Relaxed structures: Cmmm BiTi8O7(010) on Pnma PbCl2(001)

3 cells of BiTi8O7(010) on 2 of PbCl2(001), with [100] along [100]; the film is strained by +0.1% and −3.0% in the plane and +1.2% along its normal. The learned potential PET-MAD placed the film on the substrate, for up to three pairs of terminations. DFT then relaxed up to 6 Å on each side of the interface, with the rest of the substrate held and the rest of the film rigid, and the same atoms of each slab alone.

The interface (6 Bi, 32 Cl, 42 O, 16 Pb and 48 Ti atoms), relaxed in r2SCAN+rVV10:
144
Lattice="0 7.5669 0 -9.048 0 0 0 0 48" pbc="T T F"
Cl -5.657 7.47 7.065
Cl -1.133 7.47 7.065
Cl -7.916 2.604 7.719
Cl -3.392 2.604 7.719
Pb -7.919 5.754 7.821
Pb -3.395 5.754 7.821
Pb -5.655 1.765 9.253
Pb -1.131 1.765 9.253
Cl -5.658 4.725 9.257
Cl -1.134 4.725 9.257
Cl -7.916 7.31 10.043
Cl -3.392 7.31 10.043
Cl -7.915 3.644 11.655
Cl -3.392 3.644 11.655
Pb -5.655 5.584 12.234
Pb -1.131 5.584 12.234
Cl -5.655 1.077 12.432
Cl -1.131 1.077 12.432
Cl -7.917 6.49 13.79
Cl -3.393 6.49 13.79
Pb -7.917 1.983 13.987
Pb -3.393 1.983 13.987
Cl -5.655 3.947 14.58
Cl -1.131 3.947 14.58
Cl -5.655 0.163 16.17
Cl -1.131 0.163 16.17
Pb -7.917 5.766 16.762
Pb -3.393 5.766 16.762
Cl -7.917 2.707 16.959
Cl -3.393 2.707 16.959
Cl -5.655 4.86 18.317
Cl -1.131 4.86 18.317
Pb -5.655 1.801 18.515
Pb -1.131 1.801 18.515
Cl -7.92 7.393 19.007
Cl -3.402 7.405 19.142
Cl -3.409 3.567 20.474
Cl -7.883 3.74 20.737
Pb -5.609 5.502 21.241
Pb -1.072 5.55 21.338
Cl -5.898 0.798 21.458
Cl -0.908 0.841 21.451
Pb -3.419 1.599 22.57
Cl -3.355 6.315 22.995
Pb -7.921 2.239 23.454
Cl -5.245 3.667 23.549
Cl -7.988 5.956 23.493
Cl -1.612 3.637 23.559
Bi -3.474 1.111 25.908
Bi -0.477 1.12 26.05
O -3.478 4.907 26.018
Bi -6.464 1.111 26.076
Ti -5.001 3.591 26.111
Ti -1.957 3.596 26.114
O -6.51 4.934 26.066
O -0.443 4.936 26.067
Ti -8.002 6.316 26.108
Ti -8 3.671 26.233
Ti -4.974 6.215 26.238
Ti -1.982 6.22 26.227
O -4.98 3.57 28.113
O -1.964 3.569 28.112
O -7.997 6.203 28.111
O -1.962 6.184 28.144
O -7.997 3.549 28.172
O -4.988 6.183 28.151
Ti -6.483 2.499 28.989
Ti -3.474 2.494 28.958
Ti -0.464 2.498 28.99
Ti -6.496 7.273 28.978
Ti -3.473 7.271 28.986
Ti -0.453 7.273 28.973
O -7.998 1.102 29.105
O -4.977 1.098 29.093
O -1.97 1.098 29.091
Ti -7.999 4.898 29.591
Ti -4.986 4.866 29.598
Ti -1.961 4.869 29.596
Ti -7.998 1.102 31.1
Ti -4.982 1.102 31.1
Ti -1.966 1.102 31.1
O -7.998 4.886 31.571
O -4.982 4.886 31.571
O -1.966 4.886 31.571
Ti -6.49 3.482 31.692
Ti -3.474 3.482 31.692
Ti -0.458 3.482 31.692
Ti -6.49 6.29 31.691
Ti -3.474 6.29 31.691
Ti -0.458 6.29 31.691
O -7.998 2.428 32.568
O -4.982 2.428 32.568
O -1.966 2.428 32.568
O -7.998 7.344 32.568
O -4.982 7.344 32.568
O -1.966 7.344 32.568
O -6.49 1.103 34.583
O -3.474 1.103 34.583
O -0.458 1.103 34.583
Ti -7.998 2.443 34.583
Ti -4.982 2.443 34.583
Ti -1.966 2.443 34.583
Bi -6.49 4.886 34.583
Bi -3.474 4.886 34.583
Bi -0.458 4.886 34.583
Ti -7.998 7.329 34.583
Ti -4.982 7.329 34.583
Ti -1.966 7.329 34.583
O -7.995 2.464 36.59
O -4.979 2.464 36.59
O -1.963 2.464 36.59
O -7.993 7.315 36.588
O -4.977 7.315 36.588
O -1.961 7.315 36.588
Ti -6.487 3.492 37.505
Ti -3.47 3.492 37.505
Ti -0.455 3.492 37.505
Ti -6.485 6.287 37.504
Ti -3.469 6.287 37.504
Ti -0.453 6.287 37.504
O -7.996 4.89 37.634
O -4.98 4.89 37.634
O -1.964 4.89 37.634
Ti -7.997 1.105 38.01
Ti -4.981 1.105 38.01
Ti -1.965 1.105 38.01
Ti -7.995 4.89 39.654
Ti -4.979 4.89 39.654
Ti -1.963 4.89 39.654
O -7.996 1.106 39.989
O -4.98 1.106 39.989
O -1.964 1.106 39.989
Ti -6.487 2.549 40.11
Ti -3.471 2.549 40.11
Ti -0.455 2.549 40.11
Ti -6.486 7.229 40.111
Ti -3.47 7.229 40.111
Ti -0.454 7.229 40.111
O -7.996 3.458 40.928
O -4.98 3.458 40.928
O -1.964 3.458 40.928
O -7.994 6.319 40.929
O -4.978 6.319 40.929
O -1.962 6.319 40.929

The strained slab of Cmmm BiTi8O7(010) alone (6 Bi, 42 O and 48 Ti atoms), relaxed in r2SCAN+rVV10:
96
Lattice="0 7.5669 0 -9.048 0 0 0 0 28.8" pbc="T T F"
Bi -6.494 1.101 6.736
O -6.495 4.884 7.176
O -3.477 4.884 7.205
O -0.464 4.884 7.205
Bi -3.497 1.101 7.256
Bi -0.444 1.101 7.255
Ti -8.003 3.559 7.557
Ti -4.986 3.56 7.556
Ti -1.97 3.558 7.559
Ti -8.003 6.209 7.556
Ti -4.986 6.209 7.556
Ti -1.971 6.21 7.558
O -7.983 3.574 9.464
O -5.006 3.574 9.464
O -1.97 3.583 9.467
O -7.983 6.195 9.464
O -5.006 6.195 9.463
O -1.971 6.187 9.467
Ti -6.494 2.509 10.344
Ti -3.481 2.487 10.306
Ti -0.46 2.487 10.306
Ti -6.495 7.26 10.344
Ti -3.481 7.282 10.306
Ti -0.46 7.282 10.306
O -7.974 1.101 10.403
O -5.015 1.101 10.402
O -1.97 1.101 10.41
Ti -8.009 4.885 10.941
Ti -4.98 4.885 10.941
Ti -1.971 4.885 10.94
Ti -8.002 1.101 12.436
Ti -4.986 1.101 12.436
Ti -1.97 1.101 12.436
O -8.003 4.885 12.908
O -4.987 4.885 12.908
O -1.971 4.885 12.908
Ti -6.495 3.481 13.028
Ti -3.479 3.481 13.028
Ti -0.463 3.481 13.028
Ti -6.494 6.289 13.027
Ti -3.478 6.289 13.027
Ti -0.463 6.289 13.027
O -8.003 2.426 13.905
O -4.987 2.426 13.905
O -1.971 2.426 13.905
O -8.002 7.343 13.905
O -4.986 7.343 13.905
O -1.97 7.343 13.905
O -6.494 1.101 15.919
O -3.478 1.101 15.919
O -0.462 1.101 15.919
Ti -8.003 2.442 15.919
Ti -4.987 2.442 15.919
Ti -1.971 2.442 15.919
Bi -6.495 4.885 15.919
Bi -3.479 4.885 15.919
Bi -0.463 4.885 15.919
Ti -8.002 7.328 15.919
Ti -4.987 7.328 15.919
Ti -1.97 7.328 15.919
O -7.999 2.462 17.926
O -4.983 2.462 17.926
O -1.967 2.462 17.926
O -7.998 7.314 17.925
O -4.982 7.314 17.925
O -1.966 7.314 17.925
Ti -6.491 3.491 18.841
Ti -3.475 3.491 18.841
Ti -0.459 3.491 18.841
Ti -6.49 6.286 18.84
Ti -3.474 6.286 18.84
Ti -0.458 6.286 18.84
O -8 4.889 18.97
O -4.984 4.889 18.97
O -1.968 4.889 18.97
Ti -8.002 1.104 19.347
Ti -4.986 1.104 19.347
Ti -1.97 1.104 19.347
Ti -8 4.889 20.991
Ti -4.984 4.889 20.991
Ti -1.968 4.889 20.991
O -8 1.105 21.325
O -4.984 1.105 21.325
O -1.968 1.105 21.325
Ti -6.492 2.548 21.446
Ti -3.476 2.548 21.446
Ti -0.46 2.548 21.446
Ti -6.491 7.228 21.447
Ti -3.475 7.228 21.447
Ti -0.459 7.228 21.447
O -8 3.457 22.264
O -4.984 3.457 22.264
O -1.968 3.457 22.264
O -7.999 6.317 22.265
O -4.983 6.317 22.265
O -1.967 6.317 22.265

The interface (6 Bi, 32 Cl, 42 O, 16 Pb and 48 Ti atoms), relaxed in r2SCAN+rVV10:
144
Lattice="0 7.5669 0 -9.048 0 0 0 0 48" pbc="T T F"
Cl -5.657 7.47 7.1
Cl -1.133 7.47 7.1
Cl -7.916 2.604 7.754
Cl -3.392 2.604 7.754
Pb -7.919 5.754 7.855
Pb -3.395 5.754 7.855
Pb -5.655 1.765 9.287
Pb -1.131 1.765 9.287
Cl -5.658 4.725 9.291
Cl -1.134 4.725 9.291
Cl -7.916 7.31 10.077
Cl -3.392 7.31 10.077
Cl -7.915 3.644 11.69
Cl -3.392 3.644 11.69
Pb -5.655 5.584 12.269
Pb -1.131 5.584 12.269
Cl -5.655 1.077 12.466
Cl -1.131 1.077 12.466
Cl -7.917 6.49 13.824
Cl -3.393 6.49 13.824
Pb -7.917 1.983 14.022
Pb -3.393 1.983 14.022
Cl -5.655 3.947 14.614
Cl -1.131 3.947 14.614
Cl -5.655 0.163 16.204
Cl -1.131 0.163 16.204
Pb -7.917 5.766 16.796
Pb -3.393 5.766 16.796
Cl -7.917 2.707 16.994
Cl -3.393 2.707 16.994
Cl -5.655 4.86 18.352
Cl -1.131 4.86 18.352
Pb -5.655 1.801 18.549
Pb -1.131 1.801 18.549
Cl -7.916 7.389 19.098
Cl -3.392 7.423 19.116
Cl -3.386 3.41 20.627
Cl -7.909 3.432 20.846
Pb -5.656 5.398 21.335
Pb -1.111 5.397 21.334
Cl -5.766 0.854 21.526
Cl -1.002 0.854 21.528
Cl -3.384 6.343 22.684
Pb -3.384 1.687 22.963
Cl -7.907 6.203 22.977
Pb -7.908 1.511 23.191
Cl -5.299 3.763 23.818
Cl -1.463 3.761 23.818
O -6.468 1.609 25.628
O -3.377 1.627 25.559
O -0.285 1.609 25.627
O -6.392 6.469 25.66
O -3.376 6.472 25.661
O -0.361 6.469 25.66
Ti -4.905 2.62 26.346
Ti -1.848 2.62 26.345
Ti -7.901 5.513 26.422
Ti -4.88 5.482 26.374
Ti -1.873 5.481 26.374
Ti -7.9 2.605 26.517
O -6.444 4.044 26.534
O -3.377 4.039 26.472
O -0.309 4.044 26.533
Ti -6.366 0.259 26.999
Ti -3.377 0.28 26.984
Ti -0.387 0.26 26.999
Ti -3.376 4.04 28.467
Ti -6.364 4.054 28.517
Ti -0.389 4.054 28.516
O -6.396 0.264 28.988
O -3.376 0.269 28.975
O -0.357 0.264 28.988
Ti -7.9 1.671 29.105
Ti -4.88 1.669 29.109
Ti -1.873 1.669 29.108
Ti -7.9 6.421 29.093
Ti -4.874 6.422 29.105
Ti -1.878 6.422 29.105
O -6.396 2.726 29.975
O -3.376 2.73 29.962
O -0.357 2.726 29.975
O -6.397 5.375 29.977
O -3.376 5.359 29.964
O -0.356 5.375 29.977
Bi -7.9 0.262 31.983
Bi -4.884 0.262 31.983
Bi -1.868 0.262 31.983
Ti -6.392 2.706 31.983
Ti -3.376 2.706 31.983
Ti -0.36 2.706 31.983
O -7.9 4.046 31.983
O -4.884 4.046 31.983
O -1.868 4.046 31.983
Ti -6.392 5.387 31.983
Ti -3.376 5.387 31.983
Ti -0.36 5.387 31.983
O -6.391 2.72 33.998
O -3.375 2.72 33.998
O -0.359 2.72 33.998
O -6.392 5.372 33.998
O -3.376 5.372 33.998
O -0.36 5.372 33.998
Ti -7.899 1.666 34.875
Ti -4.883 1.666 34.875
Ti -1.868 1.666 34.875
Ti -7.9 6.425 34.875
Ti -4.884 6.425 34.875
Ti -1.868 6.425 34.875
O -6.392 0.262 34.995
O -3.376 0.262 34.995
O -0.36 0.262 34.995
Ti -6.392 4.045 35.466
Ti -3.376 4.045 35.466
Ti -0.36 4.045 35.466
Ti -6.392 0.257 36.971
Ti -3.376 0.257 36.971
Ti -0.36 0.257 36.971
O -6.394 4.043 37.465
O -3.378 4.043 37.465
O -0.362 4.043 37.465
Ti -7.901 2.651 37.551
Ti -4.885 2.651 37.551
Ti -1.869 2.651 37.551
Ti -7.901 5.433 37.553
Ti -4.885 5.433 37.553
Ti -1.869 5.433 37.553
O -6.394 1.59 38.438
O -3.378 1.59 38.438
O -0.362 1.59 38.438
O -6.391 6.494 38.441
O -3.374 6.494 38.441
O -0.358 6.494 38.441
Ti -6.396 1.579 40.328
Ti -3.38 1.579 40.328
Ti -0.364 1.579 40.328
Ti -6.393 6.486 40.331
Ti -3.377 6.486 40.331
Ti -0.361 6.486 40.331
O -7.903 0.25 40.622
O -4.887 0.25 40.622
O -1.871 0.25 40.622
Bi -7.897 4.033 40.87
Bi -4.881 4.033 40.87
Bi -1.865 4.033 40.87

The strained slab of Cmmm BiTi8O7(010) alone (6 Bi, 42 O and 48 Ti atoms), relaxed in r2SCAN+rVV10:
96
Lattice="0 7.5669 0 -9.048 0 0 0 0 28.8" pbc="T T F"
O -6.391 1.604 6.811
O -3.375 1.604 6.811
O -0.359 1.604 6.811
O -6.391 6.406 6.812
O -3.375 6.406 6.812
O -0.359 6.406 6.812
Ti -7.899 2.551 7.589
Ti -4.883 2.551 7.589
Ti -1.867 2.551 7.589
O -6.391 4.005 7.624
O -3.375 4.005 7.624
O -0.359 4.005 7.624
Ti -7.899 5.459 7.591
Ti -4.883 5.459 7.591
Ti -1.867 5.459 7.591
Ti -6.391 0.222 8.132
Ti -3.375 0.222 8.132
Ti -0.359 0.222 8.132
Ti -6.391 4.003 9.647
Ti -3.375 4.003 9.647
Ti -0.359 4.003 9.647
O -6.391 0.22 10.123
O -3.375 0.22 10.123
O -0.359 0.22 10.123
Ti -7.899 1.631 10.25
Ti -4.883 1.631 10.25
Ti -1.867 1.631 10.25
Ti -7.899 6.377 10.25
Ti -4.883 6.377 10.25
Ti -1.867 6.377 10.25
O -6.391 2.682 11.12
O -3.375 2.682 11.12
O -0.359 2.682 11.12
O -6.391 5.325 11.12
O -3.375 5.325 11.12
O -0.359 5.325 11.12
Bi -7.898 0.22 13.13
Bi -4.882 0.22 13.13
Bi -1.866 0.22 13.13
Ti -6.39 2.663 13.13
Ti -3.374 2.663 13.13
Ti -0.358 2.663 13.13
O -7.898 4.004 13.13
O -4.882 4.004 13.13
O -1.866 4.004 13.13
Ti -6.39 5.344 13.13
Ti -3.374 5.344 13.13
Ti -0.358 5.344 13.13
O -6.39 2.678 15.145
O -3.374 2.678 15.145
O -0.358 2.678 15.145
O -6.39 5.329 15.145
O -3.374 5.329 15.145
O -0.358 5.329 15.145
Ti -7.898 1.624 16.022
Ti -4.882 1.624 16.022
Ti -1.866 1.624 16.022
Ti -7.898 6.382 16.022
Ti -4.882 6.382 16.022
Ti -1.866 6.382 16.022
O -6.39 0.22 16.142
O -3.374 0.22 16.142
O -0.358 0.22 16.142
Ti -6.39 4.003 16.613
Ti -3.374 4.003 16.613
Ti -0.358 4.003 16.613
Ti -6.391 0.215 18.118
Ti -3.375 0.215 18.118
Ti -0.359 0.215 18.118
O -6.392 4 18.612
O -3.376 4 18.612
O -0.36 4 18.612
Ti -7.899 2.608 18.698
Ti -4.883 2.608 18.698
Ti -1.867 2.608 18.698
Ti -7.899 5.39 18.701
Ti -4.883 5.39 18.701
Ti -1.867 5.39 18.701
O -6.392 1.548 19.585
O -3.376 1.548 19.585
O -0.36 1.548 19.585
O -6.389 6.451 19.588
O -3.373 6.451 19.588
O -0.357 6.451 19.588
Ti -6.394 1.536 21.475
Ti -3.378 1.536 21.475
Ti -0.362 1.536 21.475
Ti -6.391 6.444 21.479
Ti -3.375 6.444 21.479
Ti -0.359 6.444 21.479
O -7.901 0.208 21.769
O -4.885 0.208 21.769
O -1.869 0.208 21.769
Bi -7.896 3.991 22.017
Bi -4.88 3.991 22.017
Bi -1.863 3.991 22.017
